Relaxed structures from a DFT study of anatase TiO2 with 1 Ga for Ti and 1 V for Ti in 8 formula units; lowest arrangement found, stress-free

They can include metastable forms, forms that only their symmetry keeps from distorting, and reference structures, such as a clean host or a free molecule. Many lattices were held, and may come from another functional. Learned potentials proposed many of the starting structures, and made any amorphous part.

A crystal, started in the anatase structure (1 Ga, 16 O, 6 Ti and 1 V atoms), loosely relaxed in PBEsol with the lattice free:
24
Lattice="3.7321 3.7765 0.0234 3.7327 -3.777 -0.022 -0.0015 -0.056 -9.5886" pbc="T T T"
Ti 3.741 -3.753 -9.597
Ti 3.742 0.024 -9.576
O 3.76 -1.894 -9.204
O 3.722 1.883 -9.181
O 3.723 -3.79 -7.648
O 3.76 -0.013 -7.626
Ti 3.744 -1.907 -7.207
Ti 3.739 1.869 -7.185
O 1.875 -1.89 -6.771
O 5.608 -1.915 -6.826
O 3.72 -1.921 -5.215
O 3.762 1.855 -5.192
Ti 1.874 -1.882 -4.775
Ga 1.874 1.853 -4.838
O 1.875 -0.007 -4.285
O 5.608 -0.051 -4.238
O 5.609 1.82 -2.747
O 5.611 -1.876 -2.597
Ti 1.881 -0.197 -2.392
V 5.614 -0.212 -2.401
O 3.788 -0.026 -2.009
O 7.431 -0.026 -2.01
O 5.609 0.077 -0.463
O 1.876 0.02 -0.425

A crystal, started in the anatase structure (1 Ga, 16 O, 6 Ti and 1 V atoms), loosely relaxed in PBEsol with the lattice free:
24
Lattice="3.7392 3.7944 -0.0194 3.7384 -3.7936 0.0226 -0.0039 0.0519 -9.5216" pbc="T T T"
Ti 3.735 3.763 -9.539
O 3.759 1.901 -9.156
O 3.718 -1.892 -9.136
O 3.759 0.013 -7.576
O 3.72 3.807 -7.598
Ti 3.714 1.905 -7.165
Ti 3.764 -1.885 -7.144
O 1.87 1.917 -6.785
O 1.869 -1.851 -6.717
O 3.733 -1.904 -5.163
O 3.742 1.89 -5.183
Ti 1.867 -1.836 -4.797
Ga 1.867 1.91 -4.752
O 1.87 -0.029 -4.292
O 5.61 0.057 -4.226
O 5.613 -1.821 -2.712
O 5.612 1.898 -2.654
Ti 1.89 0.226 -2.389
V 5.63 0.212 -2.415
O 3.795 0.047 -2.014
O 7.43 0.049 -2.019
O 5.614 -0.075 -0.471
O 1.872 -0.023 -0.435
Ti 3.746 -0.083 -0.003

A crystal, started in the anatase structure (GaTi6VO16), relaxed in PBEsol with the lattice free:
{"group": "P-42m", "cell": {"a": 5.295, "c": 9.628}, "sites": [["Ga", "1a", 0, 0, 0], ["O", "2g", 0, 0, 0.202], ["O", "2h", 0.5, 0.5, 0.2011], ["O", "4m", 0, 0.5, 0.2935], ["O", "4n", 0.25, 0.25, 0.4559], ["O", "4n", 0.2603, 0.2603, 0.0426], ["Ti", "2f", 0, 0.5, 0.5], ["Ti", "4n", 0.2484, 0.2484, 0.2489], ["V", "1d", 0.5, 0.5, 0]]}

A crystal, started in the anatase structure (GaTi6VO16), relaxed in r2SCAN+rVV10 with the lattice free:
{"group": "P-42m", "cell": {"a": 5.303, "c": 9.567}, "sites": [["Ga", "1a", 0, 0, 0], ["O", "2g", 0, 0, 0.2025], ["O", "2h", 0.5, 0.5, 0.2017], ["O", "4m", 0, 0.5, 0.2922], ["O", "4n", 0.25, 0.25, 0.4564], ["O", "4n", 0.2598, 0.2598, 0.0407], ["Ti", "2f", 0, 0.5, 0.5], ["Ti", "4n", 0.2481, 0.2481, 0.2482], ["V", "1d", 0.5, 0.5, 0]]}

A crystal, started in the anatase structure (GaTi6VO16), relaxed in LDA with the lattice free:
{"group": "P-42m", "cell": {"a": 5.254, "c": 9.54}, "sites": [["Ga", "1a", 0, 0, 0], ["O", "2g", 0, 0, 0.2024], ["O", "2h", 0.5, 0.5, 0.201], ["O", "4m", 0, 0.5, 0.2931], ["O", "4n", 0.25, 0.25, 0.4561], ["O", "4n", 0.2596, 0.2596, 0.0418], ["Ti", "2f", 0, 0.5, 0.5], ["Ti", "4n", 0.2483, 0.2483, 0.2488], ["V", "1d", 0.5, 0.5, 0]]}
